Relaxed structures from a DFT study of P at the coincidence interface of Cu(111) with N-terminated TiN(111)

They can include metastable forms and reference structures, such as a clean host or a free molecule. Learned potentials proposed many of the starting structures, and made any amorphous part.

A slab (Cu84N36PTi27), relaxed in r2SCAN with the first 30 atoms held:
148
Lattice="7.5849 4.3791 0 -7.5849 4.3791 0 0 0 34.14" pbc="T T F"
Ti -0.851 1.46 12.562
Ti -3.37 2.925 12.562
Ti 1.687 2.925 12.562
Ti -5.908 4.39 12.562
Ti -0.851 4.39 12.562
Ti 4.206 4.39 12.562
Ti -3.38 5.839 12.562
Ti 1.677 5.839 12.562
Ti -0.842 7.304 12.562
N -5.062 2.925 13.506
N -0.005 2.925 13.506
N 5.052 2.925 13.506
N -0.005 0.006 13.638
N -2.534 1.465 13.649
N 2.523 1.465 13.649
N -2.534 4.385 13.638
N 2.523 4.385 13.638
N -0.005 5.844 13.649
Cu -1.256 0.756 15.253
Cu -2.558 2.927 15.253
Cu 2.499 2.927 15.253
Cu -6.316 5.093 15.253
Cu -3.784 5.134 15.253
Cu -1.259 5.093 15.253
Cu 1.273 5.135 15.253
Cu 3.798 5.093 15.253
Cu -0.029 7.306 15.253
Cu -5.062 2.925 15.401
Cu -0.005 2.925 15.401
Cu 5.052 2.925 15.401
P -4.218 4.385 5.481
N -4.968 3.086 6.413
N -2.72 4.385 6.412
N -4.968 5.683 6.412
N 0.005 0.005 6.482
N -2.539 1.474 6.482
N -0.012 2.912 6.481
N 5.046 2.916 6.483
N 2.538 4.384 6.481
N -0.013 5.857 6.481
Ti 0.832 1.458 7.309
Ti -1.694 2.916 7.309
Ti 3.375 2.926 7.309
Ti 0.838 4.384 7.317
Ti 5.894 4.384 7.338
Ti 3.375 5.843 7.308
Ti -1.694 5.853 7.31
Ti 0.832 7.311 7.308
Ti -4.219 4.384 7.855
N -0.848 1.464 8.778
N -3.36 2.9 8.844
N 1.69 2.911 8.778
N -5.934 4.386 8.844
N -0.865 4.386 8.779
N 4.208 4.386 8.779
N -3.362 5.868 8.845
N 1.689 5.859 8.779
N -0.846 7.304 8.778
Ti -2.542 1.479 9.989
Ti 0.001 2.933 9.979
Ti -7.572 4.383 9.989
Ti 2.513 4.384 9.978
Ti 0.001 5.834 9.978
Ti -2.542 7.288 9.991
Ti 2.509 1.492 10.06
Ti -2.502 4.385 10.059
Ti 2.509 7.277 10.058
N 0.823 1.467 11.243
N -1.68 2.912 11.243
N 3.371 2.94 11.243
N 0.838 4.384 11.227
N 5.895 4.385 11.232
N 3.371 5.829 11.243
N -1.678 5.856 11.243
N 0.824 7.299 11.243
N -4.218 4.384 11.256
Cu -0.005 0.007 17.308
Cu -2.533 4.387 17.306
Cu 2.524 4.387 17.307
Cu -1.281 2.198 17.354
Cu 1.266 2.187 17.354
Cu 3.775 2.198 17.353
Cu -5.055 4.398 17.353
Cu 0.002 4.398 17.353
Cu 5.059 4.398 17.352
Cu -1.263 6.566 17.354
Cu 1.247 6.577 17.353
Cu 3.794 6.566 17.354
Cu -2.533 1.469 19.422
Cu -0.006 1.465 19.408
Cu 2.524 1.47 19.423
Cu -6.328 3.662 19.408
Cu -3.792 3.66 19.407
Cu -1.272 3.662 19.408
Cu 1.265 3.66 19.407
Cu 3.785 3.662 19.407
Cu 6.321 3.66 19.408
Cu -2.534 5.843 19.408
Cu -0.005 5.849 19.423
Cu 2.523 5.844 19.408
Cu -1.266 0.741 21.479
Cu 1.26 0.741 21.479
Cu -5.058 2.932 21.47
Cu -2.531 2.932 21.479
Cu -0.002 2.932 21.47
Cu 2.526 2.933 21.479
Cu 5.054 2.931 21.47
Cu -3.794 5.121 21.479
Cu -1.268 5.121 21.48
Cu 1.262 5.121 21.479
Cu 3.789 5.12 21.479
Cu -0.002 7.312 21.479
Cu -0.003 0.013 23.543
Cu -3.795 2.203 23.542
Cu -1.266 2.203 23.542
Cu 1.261 2.203 23.542
Cu 3.791 2.203 23.542
Cu -5.059 4.392 23.542
Cu -2.531 4.392 23.543
Cu -0.002 4.392 23.542
Cu 2.526 4.392 23.543
Cu 5.054 4.392 23.542
Cu -1.267 6.582 23.542
Cu 1.263 6.582 23.541
Cu -2.528 1.475 25.601
Cu 0.001 1.475 25.602
Cu 2.529 1.476 25.601
Cu -6.32 3.665 25.602
Cu -3.792 3.665 25.602
Cu -1.263 3.665 25.602
Cu 1.265 3.665 25.602
Cu 3.793 3.665 25.602
Cu 6.321 3.665 25.602
Cu -2.528 5.854 25.602
Cu 0.001 5.855 25.601
Cu 2.529 5.854 25.602
Cu -1.265 0.745 27.643
Cu 1.263 0.745 27.643
Cu -5.057 2.934 27.643
Cu -2.529 2.934 27.642
Cu -0.001 2.934 27.643
Cu 2.527 2.934 27.643
Cu 5.056 2.934 27.643
Cu -3.794 5.124 27.642
Cu -1.265 5.124 27.643
Cu 1.263 5.124 27.643
Cu 3.791 5.124 27.643
Cu -0.001 7.314 27.643

A slab (Cu83N36PTi27), relaxed in r2SCAN with the first 30 atoms held:
147
Lattice="7.5849 4.3791 0 -7.5849 4.3791 0 0 0 34.14" pbc="T T F"
Ti -0.851 1.46 12.562
Ti -3.37 2.925 12.562
Ti 1.687 2.925 12.562
Ti -5.908 4.39 12.562
Ti -0.851 4.39 12.562
Ti 4.206 4.39 12.562
Ti -3.38 5.839 12.562
Ti 1.677 5.839 12.562
Ti -0.842 7.304 12.562
N -5.062 2.925 13.506
N -0.005 2.925 13.506
N 5.052 2.925 13.506
N -0.005 0.006 13.638
N -2.534 1.465 13.649
N 2.523 1.465 13.649
N -2.534 4.385 13.638
N 2.523 4.385 13.638
N -0.005 5.844 13.649
Cu -1.256 0.756 15.253
Cu -2.558 2.927 15.253
Cu 2.499 2.927 15.253
Cu -6.316 5.093 15.253
Cu -3.784 5.134 15.253
Cu -1.259 5.093 15.253
Cu 1.273 5.135 15.253
Cu 3.798 5.093 15.253
Cu -0.029 7.306 15.253
Cu -5.062 2.925 15.401
Cu -0.005 2.925 15.401
Cu 5.052 2.925 15.401
N -0.005 0.006 6.5
N -2.533 1.465 6.5
N 2.523 1.465 6.501
N -5.061 2.925 6.5
N -0.005 2.925 6.501
N 5.052 2.925 6.5
N -2.533 4.385 6.5
N 2.523 4.385 6.501
N -0.005 5.844 6.5
Ti 0.838 1.465 7.308
Ti -1.691 2.925 7.308
Ti 3.366 2.925 7.308
Ti -4.219 4.384 7.308
Ti 0.838 4.384 7.308
Ti 5.894 4.385 7.308
Ti -1.691 5.844 7.308
Ti 3.366 5.844 7.308
Ti 0.838 7.304 7.308
N -0.848 1.464 8.846
N -3.375 2.925 8.845
N 1.681 2.925 8.845
N -5.905 4.385 8.845
N -0.848 4.385 8.845
N 4.209 4.385 8.845
N -3.376 5.843 8.845
N 1.68 5.843 8.845
N -0.847 7.304 8.845
Ti -0.005 0.004 9.991
Ti -2.533 1.464 9.992
Ti 2.524 1.464 9.992
Ti -5.061 2.924 9.992
Ti -0.005 2.924 9.993
Ti 5.052 2.924 9.993
Ti -2.533 4.384 9.992
Ti 2.524 4.383 9.991
Ti -0.005 5.843 9.991
N 0.838 1.465 11.236
N -1.69 2.924 11.236
N 3.366 2.924 11.236
N -4.219 4.384 11.236
N 0.837 4.384 11.236
N 5.894 4.384 11.236
N -1.69 5.844 11.236
N 3.366 5.844 11.236
N 0.838 7.304 11.236
Cu -0.004 0.005 17.308
Cu -2.535 4.388 17.308
Cu 2.527 4.388 17.309
Cu -3.79 2.188 17.354
Cu -1.281 2.199 17.355
Cu 1.266 2.186 17.355
Cu 3.775 2.199 17.353
Cu -5.056 4.397 17.353
Cu 0.003 4.399 17.354
Cu 5.061 4.398 17.353
Cu -1.264 6.565 17.353
Cu 1.248 6.576 17.354
Cu -2.534 1.469 19.422
Cu -0.005 1.463 19.405
Cu 2.525 1.47 19.423
Cu -6.327 3.66 19.409
Cu -3.794 3.664 19.409
Cu -1.273 3.664 19.404
Cu 1.268 3.663 19.405
Cu 3.788 3.664 19.409
Cu 6.322 3.658 19.409
Cu -2.536 5.847 19.41
Cu 2.526 5.847 19.41
Cu -0.004 5.851 19.423
Cu -1.262 0.742 21.476
Cu 1.265 0.741 21.477
Cu -5.054 2.935 21.476
Cu -2.529 2.937 21.476
Cu 0.002 2.936 21.457
Cu 2.533 2.937 21.476
Cu 5.059 2.935 21.476
Cu -3.79 5.124 21.487
Cu -1.267 5.126 21.477
Cu 1.269 5.127 21.477
Cu 3.792 5.124 21.488
Cu 0.002 7.316 21.487
Cu -3.799 2.205 23.547
Cu -1.266 2.205 23.525
Cu 1.265 2.204 23.526
Cu 3.796 2.205 23.548
Cu -5.056 4.392 23.549
Cu -0.001 4.398 23.526
Cu 5.053 4.391 23.547
Cu -1.267 6.588 23.548
Cu 1.265 6.589 23.549
Cu -0.002 0.022 23.554
Cu -2.524 4.391 23.555
Cu 2.522 4.392 23.555
Cu -2.54 1.471 25.588
Cu 0.002 1.495 25.597
Cu 2.54 1.47 25.591
Cu -6.319 3.682 25.616
Cu -3.779 3.656 25.614
Cu -1.248 3.659 25.598
Cu 1.249 3.658 25.595
Cu 3.779 3.658 25.614
Cu 6.318 3.684 25.614
Cu 2.514 5.85 25.614
Cu -2.514 5.851 25.616
Cu -0.001 5.871 25.591
Cu -5.056 2.938 27.649
Cu 5.056 2.938 27.649
Cu -3.794 5.128 27.636
Cu 3.794 5.128 27.632
Cu 0 7.316 27.637
Cu -1.254 0.77 27.66
Cu 1.256 0.768 27.665
Cu -2.505 2.936 27.66
P -0.002 2.936 27.666
Cu 2.504 2.934 27.659
Cu -1.251 5.111 27.665
Cu 1.248 5.108 27.66

A slab (Cu83N36PTi27), relaxed in r2SCAN with the first 30 atoms held:
147
Lattice="7.5849 4.3791 0 -7.5849 4.3791 0 0 0 34.14" pbc="T T F"
Ti -0.851 1.46 12.562
Ti -3.37 2.925 12.562
Ti 1.687 2.925 12.562
Ti -5.908 4.39 12.562
Ti -0.851 4.39 12.562
Ti 4.206 4.39 12.562
Ti -3.38 5.839 12.562
Ti 1.677 5.839 12.562
Ti -0.842 7.304 12.562
N -5.062 2.925 13.506
N -0.005 2.925 13.506
N 5.052 2.925 13.506
N -0.005 0.006 13.638
N -2.534 1.465 13.649
N 2.523 1.465 13.649
N -2.534 4.385 13.638
N 2.523 4.385 13.638
N -0.005 5.844 13.649
Cu -1.256 0.756 15.253
Cu -2.558 2.927 15.253
Cu 2.499 2.927 15.253
Cu -6.316 5.093 15.253
Cu -3.784 5.134 15.253
Cu -1.259 5.093 15.253
Cu 1.273 5.135 15.253
Cu 3.798 5.093 15.253
Cu -0.029 7.306 15.253
Cu -5.062 2.925 15.401
Cu -0.005 2.925 15.401
Cu 5.052 2.925 15.401
P -0.849 1.465 5.541
N -0.091 0.154 6.395
N -2.363 1.466 6.395
N -0.091 2.778 6.395
N 2.496 1.466 6.543
N 5.065 2.949 6.543
N -2.52 4.362 6.543
N 2.519 4.392 6.457
N 0.002 5.845 6.457
N 2.52 7.298 6.458
Ti 3.366 2.926 7.34
Ti -4.219 4.385 7.342
Ti 0.834 4.379 7.26
Ti -1.69 5.845 7.341
Ti 3.373 5.845 7.262
Ti 0.834 7.311 7.261
Ti 0.923 1.466 7.542
Ti -1.733 2.999 7.542
Ti 5.851 4.311 7.543
N 1.679 5.844 8.729
N -3.384 2.909 8.791
N 1.671 2.941 8.791
N -5.915 4.37 8.792
N -0.83 4.385 8.791
N 4.199 4.402 8.791
N -3.377 5.844 8.827
N -0.828 7.305 8.791
N -0.849 1.465 8.867
Ti -0.007 0.009 10.042
Ti -2.529 1.465 10.042
Ti 2.538 1.465 10.025
Ti -5.057 2.932 9.972
Ti -0.008 2.92 10.041
Ti 5.045 2.913 10.024
Ti -2.541 4.397 10.025
Ti 2.527 4.377 9.97
Ti -0.013 5.844 9.97
N 0.843 1.465 11.247
N -1.693 2.929 11.247
N 3.362 2.931 11.243
N -4.223 4.377 11.243
N 0.842 4.392 11.227
N 5.892 4.38 11.247
N -1.682 5.844 11.243
N 3.356 5.843 11.227
N 0.842 7.295 11.227
Cu -0.006 0.01 17.306
Cu -2.534 4.389 17.307
Cu 2.522 4.388 17.308
Cu -1.282 2.2 17.354
Cu 1.264 2.189 17.354
Cu 3.775 2.199 17.352
Cu -5.055 4.4 17.351
Cu 0.001 4.4 17.353
Cu 5.058 4.399 17.352
Cu -1.264 6.568 17.353
Cu 1.246 6.58 17.353
Cu 3.793 6.567 17.353
Cu -2.535 1.474 19.422
Cu -0.007 1.47 19.41
Cu 2.523 1.474 19.422
Cu -6.329 3.668 19.406
Cu -3.792 3.664 19.406
Cu -1.272 3.666 19.409
Cu 1.262 3.664 19.409
Cu 3.783 3.665 19.406
Cu 6.32 3.666 19.406
Cu -2.534 5.848 19.407
Cu 2.52 5.848 19.407
Cu -0.006 5.854 19.422
Cu -1.269 0.75 21.48
Cu 1.26 0.75 21.481
Cu -5.06 2.938 21.467
Cu -2.531 2.937 21.479
Cu -0.004 2.938 21.477
Cu 2.523 2.938 21.48
Cu 5.053 2.939 21.467
Cu -3.792 5.126 21.475
Cu -1.267 5.127 21.481
Cu 1.259 5.127 21.48
Cu 3.784 5.125 21.475
Cu -0.003 7.321 21.474
Cu -0.003 0.031 23.541
Cu -3.797 2.208 23.536
Cu 3.791 2.209 23.536
Cu -5.056 4.402 23.537
Cu -2.524 4.397 23.542
Cu 2.519 4.397 23.542
Cu 5.05 4.402 23.536
Cu -1.265 6.594 23.537
Cu 1.259 6.594 23.536
Cu -1.263 2.214 23.55
Cu 1.259 2.213 23.551
Cu -0.003 4.399 23.551
Cu -2.521 1.49 25.596
Cu -0.001 1.508 25.637
Cu 2.518 1.489 25.597
Cu -6.326 3.676 25.587
Cu -3.792 3.674 25.587
Cu -1.245 3.662 25.638
Cu 1.242 3.663 25.635
Cu 3.788 3.675 25.587
Cu 6.32 3.676 25.587
Cu -2.53 5.86 25.587
Cu -0.003 5.854 25.597
Cu 2.526 5.861 25.587
Cu 1.273 0.735 27.609
Cu -5.061 2.944 27.641
Cu -2.556 2.943 27.607
Cu 2.548 2.943 27.607
Cu 5.052 2.944 27.641
Cu -3.794 5.132 27.636
Cu 3.786 5.132 27.633
Cu 6.303 5.114 27.607
Cu -1.279 5.156 27.609
Cu 1.27 5.155 27.606
Cu -0.004 7.327 27.636
